Relaxed surfaces of WN2 (P6422)

Miller indices refer to the conventional cell with roughly a = 5.9 Å, c = 6.5 Å. A slab's termination, or an adsorbate's site, needn't be the most stable one. Unless it was free, the lattice is the bulk crystal's, which may come from another functional.

A (20-21) slab (60 N and 30 W atoms), relaxed in r2SCAN with the first 36 atoms held:
90
Lattice="5.8079 0 0 0 27.4795 0 0 0 26.4416" pbc="T T F"
N 1.841 8.535 11.089
N 4.744 22.275 11.089
N 2.904 3.894 11.243
N 0 17.634 11.243
W 4.356 5.029 11.271
W 1.452 18.768 11.271
N 1.063 1.522 11.452
N 3.967 15.262 11.452
W 0 0.142 12.051
W 2.904 13.882 12.051
N 3.967 12.501 12.649
N 1.063 26.241 12.649
W 1.452 8.995 12.831
W 4.356 22.735 12.831
N 0 10.129 12.858
N 2.904 23.869 12.858
N 4.744 5.488 13.012
N 1.841 19.228 13.012
N 4.744 0.744 13.43
N 1.841 14.484 13.43
N 2.904 9.844 13.583
W 4.356 10.978 13.611
N 0 23.583 13.583
W 1.452 24.718 13.611
N 1.063 7.472 13.792
N 3.967 21.211 13.792
W 0 6.091 14.391
W 2.904 19.831 14.391
N 1.063 4.71 14.99
N 3.967 18.45 14.99
W 4.356 1.204 15.171
N 2.904 2.338 15.199
W 1.452 14.944 15.171
N 0 16.078 15.199
N 4.744 11.438 15.352
N 1.841 25.177 15.352
W 3.771 11.34 8.144
N 2.298 12.448 8.114
N 0.788 22.845 8.393
N 4.609 0.96 8.534
N 1.857 7.284 8.568
N 3.208 25.391 8.648
N 3.442 9.712 8.766
N 0.143 14.862 8.776
N 0.308 25.76 8.765
N 2.266 2.518 8.905
N 5.245 15.837 9.036
W 1.572 24.458 8.99
N 5.205 12.044 9.065
W 0.874 13.173 9.141
W 4.526 26.596 9.136
W 4.095 2.536 9.211
W 2.906 8.029 9.663
W 0.54 22.142 10.129
N 5.488 3.788 10.151
N 3.997 6.495 10.36
N 1.221 20.443 10.422
W 1.457 3.012 10.476
W 4.391 16.733 10.478
N 2.857 17.872 10.465
N 1.479 23.686 10.664
N 1.673 13.319 10.794
N 4.575 26.758 10.933
N 1.671 20.695 15.509
N 4.577 6.653 15.648
N 4.383 23.766 15.777
N 5.761 2.1 15.977
W 1.487 3.24 15.963
W 4.361 16.96 15.966
N 4.125 27.009 16.02
N 1.093 13.477 16.081
N 2.584 16.184 16.29
W 3.444 25.31 16.313
W 0.002 11.944 16.779
W 1.191 17.436 17.231
W 3.778 6.799 17.301
W 1.622 20.856 17.306
N 2.341 4.135 17.405
N 2.302 7.928 17.377
N 5.17 17.454 17.537
W 4.476 22.995 17.451
N 3.047 5.11 17.666
N 0.538 10.26 17.676
N 3.212 21.692 17.677
N 0.304 22.061 17.794
N 4.761 12.689 17.874
N 1.705 19.012 17.908
N 3.692 24.607 18.048
N 5.202 7.524 18.328
W 0.867 8.633 18.297
